Relaxed structures from a DFT study of an O vacancy near the interface of SiO2 on Si(001) (model 2)

They can include metastable forms and reference structures, such as a clean host or a free molecule. Learned potentials proposed many of the starting structures, and made any amorphous part.

A reaction's end (H7O83Si167, charge +1), relaxed in r2SCAN:
257
Lattice="12.1738 0 0 0 12.1738 0 0.0833 -0.0539 29.9199" pbc="T T T"
H 12.133 8.166 0.046
Si 9.07 6.941 0.183
Si 7.036 10.738 0.537
Si 4.132 5.246 0.636
O 7.853 7.918 0.657
Si 0.931 0.407 0.824
O 8.615 5.556 0.892
O 3.883 6.794 1.043
H 3.516 1.23 1.108
Si 10.071 3.006 1.09
Si 11.164 7.749 1.076
O 2.041 11.418 1.138
Si 4.904 1.753 1.205
Si 0.037 4.096 1.201
Si 10.909 11.64 1.266
Si 7.317 8.83 1.932
O 2.984 9.093 1.876
Si 6.143 0.048 2.204
Si 8.735 4.592 2.214
Si 1.131 2.334 2.3
Si 4.74 3.756 2.35
Si 3.543 7.642 2.399
Si 2.51 10.556 2.447
Si 9.917 1.149 2.483
Si 12.053 6.063 2.452
Si 10.991 9.644 2.46
Si 6.737 4.271 3.523
Si 5.584 7.996 3.502
Si 7.921 0.66 3.632
Si 9.028 9.182 3.616
Si 4.348 11.492 3.61
Si 2.959 3.008 3.671
Si 1.794 6.673 3.693
Si 10.268 5.459 3.81
Si 0.632 10.217 3.823
Si 11.641 1.813 3.876
Si 6.121 6.12 4.892
Si 3.671 1.162 4.97
Si 7.298 2.476 4.988
Si 2.384 4.836 5.045
Si 9.63 7.346 5.042
Si 4.93 9.71 5.014
Si 8.482 10.989 5.014
Si 0.04 12.102 5.127
Si 10.958 3.656 5.155
Si 1.215 8.424 5.163
Si 4.28 5.476 6.307
Si 1.885 0.562 6.415
Si 5.476 1.826 6.352
Si 9.098 3.034 6.428
Si 7.845 6.7 6.404
Si 11.49 7.886 6.43
Si 3.093 9.091 6.403
Si 6.694 10.356 6.406
Si 10.323 11.538 6.403
Si 0.605 4.27 6.481
Si 6.08 0.005 7.745
Si 4.866 3.656 7.718
Si 3.667 7.267 7.746
Si 9.721 1.191 7.765
Si 1.234 2.397 7.769
Si 8.483 4.872 7.77
Si 12.126 6.087 7.816
Si 7.265 8.527 7.772
Si 10.922 9.726 7.784
Si 2.468 10.917 7.775
Si 7.902 0.583 9.12
Si 11.567 1.778 9.12
Si 3.049 3.035 9.117
Si 6.668 4.249 9.132
Si 1.814 6.713 9.119
Si 5.448 7.913 9.138
Si 9.092 9.12 9.133
Si 0.604 10.333 9.119
Si 4.273 11.563 9.13
Si 10.303 5.464 9.159
Si 3.644 1.199 10.496
Si 7.266 2.389 10.476
Si 10.925 3.6 10.468
Si 2.418 4.874 10.457
Si 6.079 6.098 10.488
Si 9.71 7.319 10.502
Si 1.205 8.531 10.509
Si 4.842 9.744 10.507
Si 8.502 10.945 10.504
Si 12.17 12.133 10.517
Si 9.097 2.963 11.82
Si 0.58 4.253 11.794
Si 4.243 5.486 11.822
Si 1.835 0.561 11.881
Si 5.455 1.79 11.876
Si 7.893 6.731 11.864
Si 11.531 7.946 11.867
Si 3.012 9.168 11.888
Si 6.665 10.363 11.856
Si 10.338 11.508 11.886
Si 1.219 2.438 13.142
Si 8.486 4.825 13.105
Si 12.105 6.074 13.142
Si 9.676 1.141 13.226
Si 4.864 3.661 13.176
Si 3.653 7.316 13.178
Si 7.331 8.6 13.235
Si 10.961 9.729 13.341
Si 5.991 12.123 13.277
Si 2.392 10.934 13.36
Si 1.762 6.723 14.433
Si 11.571 1.802 14.459
Si 3.047 3.032 14.509
Si 6.704 4.271 14.517
Si 10.256 5.443 14.48
Si 5.493 7.965 14.529
Si 7.824 0.515 14.608
Si 9.118 9.172 14.719
Si 0.571 10.358 14.802
Si 4.217 11.485 14.765
Si 2.486 4.938 15.747
Si 7.311 2.445 15.844
Si 10.928 3.6 15.785
Si 6.348 6.202 15.811
Si 9.383 7.122 15.89
Si 3.6 1.27 15.971
Si 1.125 8.355 16.014
Si 12.098 0.174 16.055
Si 4.849 9.576 16.14
Si 8.477 10.996 16.167
O 7.849 6.649 16.453
Si 0.543 4.462 17.028
Si 4.186 6.06 16.999
Si 9.258 2.635 17.142
Si 5.483 1.945 17.201
Si 11.45 7.291 17.17
Si 10.052 0.319 17.285
Si 3.191 8.249 17.312
Si 1.734 0.965 17.405
Si 6.761 9.96 17.549
O 12.083 5.85 17.641
O 5.035 3.226 18.123
O 6.003 0.857 18.28
H 2.114 12.025 18.304
O 8.942 3.487 18.538
O 11.305 8.052 18.59
Si 1.19 2.98 18.7
Si 4.26 4.496 18.688
O 3.035 8.519 18.928
Si 6.077 11.606 19.035
O 9.913 10.194 19.13
O 2.74 3.782 19.33
Si 7.262 8.414 19.38
Si 10.514 11.669 19.424
O 6.266 7.108 19.497
O 8.821 7.906 19.535
Si 10.24 8.693 19.594
O 4.608 11.294 19.654
O 12.101 11.652 19.84
Si 8.969 3.266 20.143
O 4.865 4.936 20.115
H 2.752 3.868 20.297
O 7.146 11.743 20.25
O 8.048 2.002 20.511
O 10.522 2.966 20.512
Si 2.958 8.315 20.534
H 6.953 9.222 20.584
O 2.404 -0.001 20.748
O 9.728 0.044 20.736
Si 5.416 6.369 20.677
Si 12.103 2.885 20.798
O 1.456 7.882 20.945
O 8.383 4.505 21.008
O 4.093 7.246 21.027
O 11.019 8.807 20.997
Si 3.71 11.232 20.99
Si 0.823 -0.018 21.108
Si 8.199 0.488 21.055
O 3.249 9.716 21.262
O 0.354 1.485 21.483
Si 12.216 8.005 21.739
O 0.303 4.044 21.861
O 6.374 5.963 21.917
O 11.638 6.508 21.853
O 4.589 11.696 22.247
Si 7.426 4.775 22.311
O 0.661 11.196 22.365
H 7.957 0.389 22.495
O 6.67 3.396 22.727
Si 12.055 5.295 22.815
O 0.225 8.758 23.162
O 8.299 5.233 23.595
O 1.177 5.743 23.647
Si 0.09 10.321 23.584
O 4.989 1.592 23.69
Si 4.63 0.025 23.779
O 10.73 10.783 23.804
O 10.879 5.063 23.873
Si 6.142 2.641 24.071
O 3.179 11.955 24.446
Si 9.485 4.737 24.594
O 5.746 11.433 24.64
O 9.527 3.129 24.741
O 7.315 1.826 24.843
O 8.223 10.617 24.755
O 5.602 6.363 24.913
O 6.316 8.893 24.915
O 0.991 10.574 24.907
O 5.501 3.761 25.024
O 3.24 5.222 24.985
Si 9.733 11.084 25.044
Si 1.651 5.386 25.145
O 9.652 0.518 25.28
Si 6.744 10.39 25.343
Si 8.811 1.887 25.474
Si 4.75 5.104 25.469
Si 2.431 11.013 25.521
O 0.984 3.957 25.564
Si 6.074 7.601 25.839
O 3.346 9.724 25.869
O 9.31 5.459 26.04
O 1.254 6.606 26.139
O 10.315 10.152 26.224
O 2.948 2.488 26.497
O 7.438 7.233 26.624
Si 1.404 2.903 26.735
O 0.488 1.543 26.797
O 4.904 7.907 26.913
O 2.207 11.767 26.93
O 8.736 2.225 27.046
O 6.693 10.52 26.974
O 4.755 5.15 27.083
H 3.641 2.609 27.155
Si 8.329 6.023 27.217
Si 3.763 8.986 27.263
Si 1.107 7.413 27.546
O 12.041 8.494 27.478
Si 11.15 9.863 27.568
Si 0.924 0.23 27.677
O 7.336 4.821 27.692
O 12.031 11.201 27.829
O 2.455 8.261 27.872
O 5.484 2.91 28.054
O 1.171 3.686 28.113
Si 5.807 4.507 28.116
O 5.527 0.285 28.251
O 4.436 10.039 28.309
Si 5.85 10.856 28.351
O 9.294 0.14 28.493
O 9.16 6.599 28.489
Si 8.877 1.705 28.555
O 0.939 6.264 28.692
O 10.033 9.778 28.764
Si 5.877 1.666 29.034
O 1.258 0.754 29.175
O 7.467 1.794 29.334
Si 1.333 4.778 29.272
O 9.887 2.638 29.401
O 5.518 5.124 29.575
Si 9.406 11.081 29.583
O 2.904 4.719 29.724

A reaction's end (H7O83Si167, charge +1), relaxed in r2SCAN:
257
Lattice="12.1738 0 0 0 12.1738 0 0.0833 -0.0539 29.9199" pbc="T T T"
H 12.118 8.164 0.043
Si 9.063 6.941 0.193
Si 7.034 10.738 0.547
Si 4.116 5.239 0.633
O 7.845 7.919 0.658
Si 0.925 0.41 0.829
O 8.603 5.556 0.897
O 3.857 6.785 1.036
H 3.515 1.226 1.098
Si 10.063 3.005 1.091
Si 11.157 7.748 1.08
O 2.035 11.417 1.132
Si 4.901 1.751 1.204
Si 0.028 4.093 1.205
Si 10.904 11.642 1.269
Si 7.311 8.827 1.938
O 2.976 9.09 1.869
Si 6.137 0.049 2.209
Si 8.727 4.589 2.217
Si 1.126 2.334 2.303
Si 4.733 3.754 2.349
Si 3.532 7.638 2.394
Si 2.503 10.554 2.443
Si 9.909 1.149 2.485
Si 12.047 6.062 2.453
Si 10.984 9.645 2.462
Si 6.729 4.268 3.524
Si 5.573 7.992 3.498
Si 7.915 0.659 3.636
Si 9.022 9.181 3.619
Si 4.34 11.49 3.609
Si 2.954 3.006 3.672
Si 1.787 6.672 3.695
Si 10.262 5.457 3.811
Si 0.627 10.217 3.822
Si 11.634 1.812 3.878
Si 6.113 6.119 4.891
Si 3.664 1.16 4.971
Si 7.29 2.475 4.99
Si 2.377 4.835 5.046
Si 9.624 7.343 5.043
Si 4.922 9.706 5.011
Si 8.476 10.988 5.016
Si 0.034 12.101 5.127
Si 10.951 3.655 5.157
Si 1.208 8.424 5.163
Si 4.273 5.475 6.307
Si 1.878 0.561 6.416
Si 5.468 1.824 6.353
Si 9.091 3.033 6.429
Si 7.837 6.698 6.403
Si 11.484 7.885 6.43
Si 3.086 9.089 6.402
Si 6.686 10.354 6.404
Si 10.318 11.537 6.404
Si 0.599 4.269 6.482
Si 6.073 0.003 7.744
Si 4.858 3.654 7.719
Si 3.659 7.266 7.746
Si 9.715 1.19 7.765
Si 1.227 2.396 7.77
Si 8.476 4.871 7.771
Si 12.12 6.087 7.816
Si 7.257 8.525 7.771
Si 10.916 9.725 7.783
Si 2.462 10.916 7.774
Si 7.896 0.581 9.118
Si 11.561 1.777 9.121
Si 3.042 3.034 9.119
Si 6.66 4.248 9.133
Si 1.808 6.713 9.121
Si 5.439 7.912 9.137
Si 9.084 9.118 9.13
Si 0.599 10.331 9.117
Si 4.267 11.561 9.13
Si 10.296 5.462 9.158
Si 3.638 1.197 10.497
Si 7.259 2.387 10.474
Si 10.918 3.6 10.468
Si 2.411 4.873 10.458
Si 6.068 6.097 10.488
Si 9.703 7.317 10.498
Si 1.201 8.533 10.51
Si 4.835 9.742 10.506
Si 8.494 10.941 10.501
Si 12.166 12.131 10.515
Si 9.089 2.964 11.818
Si 0.574 4.252 11.796
Si 4.232 5.486 11.825
Si 1.829 0.558 11.883
Si 5.449 1.79 11.874
Si 7.885 6.731 11.859
Si 11.524 7.943 11.861
Si 3.007 9.171 11.893
Si 6.658 10.36 11.854
Si 10.333 11.5 11.878
Si 1.219 2.438 13.142
Si 8.472 4.827 13.101
Si 12.1 6.076 13.14
Si 9.673 1.134 13.212
Si 4.856 3.66 13.176
Si 3.643 7.319 13.181
Si 7.322 8.596 13.234
Si 10.956 9.723 13.337
Si 5.983 12.12 13.272
Si 2.388 10.937 13.369
Si 11.565 1.795 14.446
Si 1.753 6.722 14.438
Si 3.042 3.036 14.514
Si 6.691 4.28 14.517
Si 10.246 5.447 14.469
Si 5.489 7.953 14.529
Si 7.823 0.513 14.591
Si 9.114 9.166 14.715
Si 0.562 10.347 14.805
Si 4.216 11.497 14.775
Si 2.49 4.946 15.75
Si 7.302 2.439 15.818
Si 10.925 3.6 15.758
Si 6.32 6.197 15.836
Si 9.367 7.116 15.891
Si 12.097 0.168 16.045
Si 3.605 1.287 15.99
Si 1.115 8.347 16.031
Si 4.838 9.569 16.129
Si 8.472 10.996 16.155
O 7.836 6.647 16.456
Si 0.537 4.434 17.005
Si 9.247 2.654 17.105
Si 4.183 6.018 17.058
Si 5.499 1.98 17.216
Si 11.435 7.262 17.178
Si 10.035 0.348 17.253
Si 3.201 8.22 17.307
Si 1.726 0.948 17.398
Si 6.754 9.957 17.531
O 12.065 5.816 17.624
O 5.175 3.293 18.118
O 6.004 0.865 18.282
H 2.122 11.989 18.272
O 8.94 3.5 18.513
O 11.278 7.948 18.639
Si 1.364 3.021 18.666
Si 4.192 4.409 18.75
O 3.055 8.54 18.922
Si 6.088 11.608 19.011
O 10.082 10.215 19.055
O 2.789 3.679 19.184
Si 7.233 8.442 19.391
Si 10.525 11.729 19.386
O 6.309 7.088 19.476
O 8.811 8.032 19.624
Si 10.274 8.72 19.604
O 4.628 11.295 19.662
O 12.122 11.835 19.838
Si 8.99 3.254 20.107
O 4.881 4.924 20.122
O 7.166 11.729 20.227
O 10.566 2.913 20.425
O 8.091 1.983 20.491
Si 2.998 8.307 20.52
Si 5.442 6.342 20.647
H 6.825 9.235 20.576
O 9.74 0.002 20.74
Si 12.144 3.042 20.665
O 2.447 0.019 20.794
O 1.495 7.863 20.938
Si 8.209 0.47 21.04
O 8.456 4.479 21.022
O 4.154 7.275 21.017
O 11.082 8.863 20.996
Si 3.757 11.218 21.003
Si 0.882 12.125 21.102
O 3.229 9.724 21.259
O 0.421 1.556 21.583
Si 0.087 8.021 21.72
O 0.211 4.031 21.917
O 6.422 5.957 21.888
O 11.646 6.538 21.856
Si 7.452 4.763 22.291
O 4.624 11.665 22.271
O 0.63 11.281 22.408
H 7.96 0.382 22.479
H 0.487 1.736 22.535
O 6.696 3.38 22.7
Si 12.038 5.336 22.84
O 0.292 8.786 23.14
O 8.3 5.215 23.599
O 1.183 5.746 23.647
Si 0.094 10.321 23.603
O 5.01 1.584 23.689
Si 4.649 0.021 23.796
O 10.729 10.757 23.81
O 10.876 5.131 23.913
Si 6.164 2.643 24.049
O 3.18 11.967 24.441
Si 9.483 4.745 24.608
O 9.572 3.132 24.735
O 5.743 11.435 24.685
O 7.346 1.837 24.823
O 8.223 10.633 24.771
O 5.604 6.368 24.9
O 6.328 8.893 24.925
O 0.996 10.599 24.913
O 5.521 3.764 24.999
O 3.248 5.21 24.976
Si 1.662 5.376 25.142
Si 9.736 11.083 25.052
O 9.683 0.524 25.254
Si 6.749 10.387 25.37
Si 8.837 1.893 25.463
O 0.999 3.931 25.535
Si 4.763 5.1 25.452
Si 2.444 11.024 25.531
Si 6.073 7.596 25.839
O 3.35 9.73 25.868
O 9.295 5.447 26.057
O 1.256 6.583 26.147
O 10.321 10.156 26.23
O 2.953 2.491 26.521
O 7.427 7.22 26.636
Si 1.406 2.904 26.738
O 0.496 1.536 26.786
O 4.895 7.901 26.904
O 2.221 11.777 26.937
O 8.758 2.22 27.035
O 6.705 10.505 26.998
O 4.765 5.143 27.066
H 3.648 2.619 27.176
Si 8.319 6.014 27.236
Si 3.763 8.984 27.263
Si 1.105 7.405 27.548
O 12.04 8.487 27.468
Si 11.155 9.859 27.575
Si 0.93 0.23 27.683
O 7.333 4.807 27.709
O 12.046 11.193 27.826
O 2.45 8.262 27.863
O 5.468 2.903 28.051
O 1.138 3.704 28.095
Si 5.799 4.499 28.116
O 5.522 0.277 28.25
O 4.436 10.031 28.311
Si 5.851 10.85 28.368
O 9.294 0.136 28.488
Si 8.88 1.702 28.548
O 9.154 6.597 28.498
O 0.937 6.269 28.702
O 10.037 9.779 28.767
Si 5.871 1.66 29.032
O 1.252 0.764 29.177
O 7.463 1.796 29.313
Si 1.32 4.776 29.275
O 9.884 2.635 29.399
O 5.5 5.123 29.569
Si 9.404 11.082 29.586
O 2.895 4.702 29.711

A reaction's end (H7O83Si167, charge +1), relaxed in r2SCAN:
257
Lattice="12.1738 0 0 0 12.1738 0 0.0833 -0.0539 29.9199" pbc="T T T"
H 12.123 8.172 0.054
Si 9.064 6.937 0.182
Si 7.027 10.732 0.547
Si 4.122 5.235 0.634
O 7.845 7.911 0.654
Si 0.916 0.403 0.834
O 8.609 5.55 0.885
O 3.863 6.781 1.038
H 3.509 1.221 1.099
Si 10.063 2.998 1.088
Si 11.155 7.744 1.08
O 2.028 11.411 1.133
Si 4.895 1.746 1.205
Si 0.028 4.086 1.21
Si 10.897 11.634 1.272
Si 7.308 8.819 1.933
O 2.973 9.084 1.87
Si 6.131 0.043 2.209
Si 8.725 4.585 2.209
Si 1.12 2.326 2.309
Si 4.729 3.748 2.351
Si 3.53 7.632 2.394
Si 2.499 10.548 2.442
Si 9.904 1.144 2.485
Si 12.043 6.057 2.454
Si 10.978 9.638 2.465
Si 6.727 4.262 3.521
Si 5.571 7.984 3.498
Si 7.91 0.654 3.636
Si 9.015 9.173 3.619
Si 4.335 11.483 3.609
Si 2.95 2.999 3.674
Si 1.784 6.665 3.692
Si 10.256 5.451 3.808
Si 0.623 10.21 3.822
Si 11.628 1.806 3.881
Si 6.108 6.11 4.89
Si 3.66 1.152 4.972
Si 7.286 2.47 4.99
Si 2.372 4.828 5.045
Si 9.618 7.336 5.042
Si 4.919 9.698 5.009
Si 8.471 10.981 5.015
Si 0.031 12.094 5.127
Si 10.944 3.651 5.158
Si 1.205 8.416 5.161
Si 4.267 5.465 6.307
Si 1.875 0.553 6.417
Si 5.464 1.816 6.353
Si 9.085 3.028 6.43
Si 7.832 6.69 6.401
Si 11.48 7.876 6.427
Si 3.083 9.079 6.399
Si 6.681 10.345 6.403
Si 10.315 11.529 6.401
Si 0.594 4.262 6.482
Si 6.067 -0.006 7.743
Si 4.851 3.644 7.721
Si 3.653 7.256 7.744
Si 9.714 1.183 7.761
Si 1.224 2.389 7.771
Si 8.467 4.865 7.773
Si 12.116 6.08 7.816
Si 7.251 8.515 7.768
Si 10.914 9.716 7.78
Si 2.459 10.904 7.772
Si 7.895 0.57 9.111
Si 11.559 1.768 9.121
Si 3.035 3.026 9.124
Si 6.65 4.243 9.135
Si 1.803 6.707 9.123
Si 5.434 7.9 9.134
Si 9.082 9.107 9.122
Si 0.598 10.317 9.116
Si 4.261 11.55 9.13
Si 10.291 5.454 9.155
Si 3.627 1.182 10.498
Si 7.257 2.377 10.463
Si 10.917 3.593 10.466
Si 2.408 4.87 10.462
Si 6.057 6.092 10.495
Si 9.7 7.31 10.494
Si 1.195 8.522 10.519
Si 4.827 9.727 10.503
Si 8.493 10.928 10.491
Si 12.165 12.117 10.51
Si 9.088 2.948 11.808
Si 0.57 4.249 11.796
Si 4.218 5.495 11.842
Si 6.657 10.345 11.838
Si 1.819 0.542 11.892
Si 5.449 1.78 11.859
Si 7.884 6.721 11.853
Si 11.515 7.928 11.869
Si 3.003 9.164 11.9
Si 10.335 11.476 11.867
Si 1.21 2.433 13.137
Si 8.477 4.813 13.088
Si 9.676 1.11 13.191
Si 4.859 3.65 13.157
Si 12.093 6.063 13.154
Si 3.62 7.327 13.219
Si 7.319 8.585 13.223
Si 5.975 12.104 13.247
Si 10.95 9.708 13.345
Si 2.377 10.919 13.386
Si 11.56 1.764 14.437
Si 3.046 3.033 14.491
Si 6.692 4.282 14.493
Si 10.245 5.402 14.478
Si 1.714 6.736 14.484
Si 5.492 7.976 14.538
Si 7.825 0.474 14.552
Si 9.104 9.136 14.714
Si 0.552 10.306 14.831
Si 4.216 11.511 14.766
Si 7.315 2.411 15.747
Si 2.509 4.941 15.726
Si 10.923 3.548 15.779
Si 6.315 6.199 15.818
Si 9.358 7.079 15.882
Si 12.118 0.145 16.029
Si 3.616 1.306 15.98
Si 1.054 8.325 16.137
Si 4.832 9.606 16.138
Si 8.458 10.971 16.138
O 7.83 6.623 16.455
Si 0.594 4.342 16.974
Si 4.182 6.062 17.018
Si 9.224 2.542 17.086
Si 10.05 0.269 17.218
Si 5.523 2.047 17.167
Si 11.353 7.128 17.272
Si 3.198 8.247 17.306
Si 1.761 0.908 17.397
O 12.058 5.685 17.617
Si 6.716 10.067 17.573
O 5.301 3.426 18.004
H 2.187 11.93 18.231
O 6.006 0.994 18.298
O 8.781 3.284 18.54
Si 1.484 2.987 18.658
Si 4.272 4.469 18.691
O 10.501 9.949 18.678
O 10.93 7.427 18.821
O 3.107 8.549 18.923
O 2.926 3.643 19.104
Si 6.074 11.757 19.059
Si 10.678 11.469 19.226
H 10.94 4.266 19.493
O 6.337 7.183 19.536
Si 7.124 8.622 19.475
Si 10.267 8.649 19.608
O 4.611 11.448 19.691
O 12.217 11.669 19.748
O 8.698 8.39 19.85
Si 9.021 3.236 20.118
O 10.763 3.521 20.103
O 4.921 4.992 20.078
O 7.143 11.997 20.267
Si 3.017 8.361 20.525
H 6.546 9.405 20.598
O 9.739 11.603 20.553
Si 0.226 3.009 20.727
Si 5.451 6.399 20.664
O 2.4 0.132 20.831
O 8.838 1.83 20.812
O 1.522 7.881 20.925
O 11.129 8.878 20.949
O 8.357 4.412 20.972
Si 3.698 11.325 21.012
Si 0.8 0.048 21.073
Si 8.457 0.259 21.079
O 4.169 7.33 21.05
O 3.21 9.804 21.212
O 0.144 1.53 21.346
Si 0.114 8.045 21.714
O 0.317 4.061 21.932
O 6.412 5.956 21.904
O 11.683 6.553 21.86
Si 7.407 4.735 22.293
O 4.588 11.702 22.29
O 0.583 11.314 22.358
H 8.254 0.069 22.51
O 6.658 3.347 22.678
Si 12.079 5.351 22.849
O 0.302 8.823 23.122
O 8.309 5.164 23.563
Si 0.084 10.37 23.562
O 4.984 1.598 23.74
O 1.186 5.798 23.692
Si 4.628 0.032 23.819
O 10.707 10.754 23.8
O 10.876 5.112 23.871
Si 6.16 2.635 24.062
O 3.175 11.971 24.478
Si 9.495 4.731 24.593
O 5.742 11.442 24.682
O 7.362 1.831 24.799
O 9.587 3.127 24.761
O 8.218 10.626 24.779
O 5.591 6.381 24.903
O 6.312 8.901 24.928
O 0.972 10.63 24.892
O 5.566 3.786 25.008
O 3.254 5.184 24.984
Si 9.735 11.073 25.054
Si 1.673 5.386 25.171
O 9.68 0.511 25.28
Si 6.742 10.393 25.37
Si 8.842 1.883 25.469
Si 4.77 5.103 25.46
Si 2.411 11.027 25.538
O 0.983 3.958 25.562
Si 6.057 7.608 25.846
O 3.303 9.721 25.883
O 9.285 5.467 26.025
O 1.295 6.596 26.183
O 10.32 10.139 26.229
O 2.937 2.494 26.519
O 7.413 7.226 26.64
Si 1.389 2.906 26.742
O 0.473 1.545 26.801
O 4.881 7.913 26.912
O 8.73 2.212 27.04
O 6.7 10.507 27
O 2.192 11.772 26.95
O 4.773 5.149 27.073
H 3.624 2.61 27.185
Si 8.319 6.021 27.221
Si 3.746 8.993 27.276
O 12.043 8.489 27.488
Si 1.112 7.412 27.58
Si 11.147 9.856 27.579
Si 0.905 0.235 27.69
O 7.342 4.81 27.704
O 12.018 11.2 27.839
O 2.451 8.27 27.914
O 5.48 2.906 28.053
O 1.138 3.698 28.111
Si 5.81 4.501 28.118
O 5.53 0.284 28.252
O 4.428 10.048 28.312
Si 5.847 10.854 28.368
O 9.281 0.13 28.493
O 9.159 6.599 28.485
Si 8.873 1.697 28.553
O 0.932 6.267 28.726
O 10.024 9.77 28.769
Si 5.875 1.665 29.038
O 1.235 0.765 29.186
O 7.464 1.798 29.334
Si 1.322 4.772 29.285
O 9.888 2.627 29.396
O 5.51 5.119 29.574
Si 9.395 11.075 29.588
O 2.899 4.699 29.715
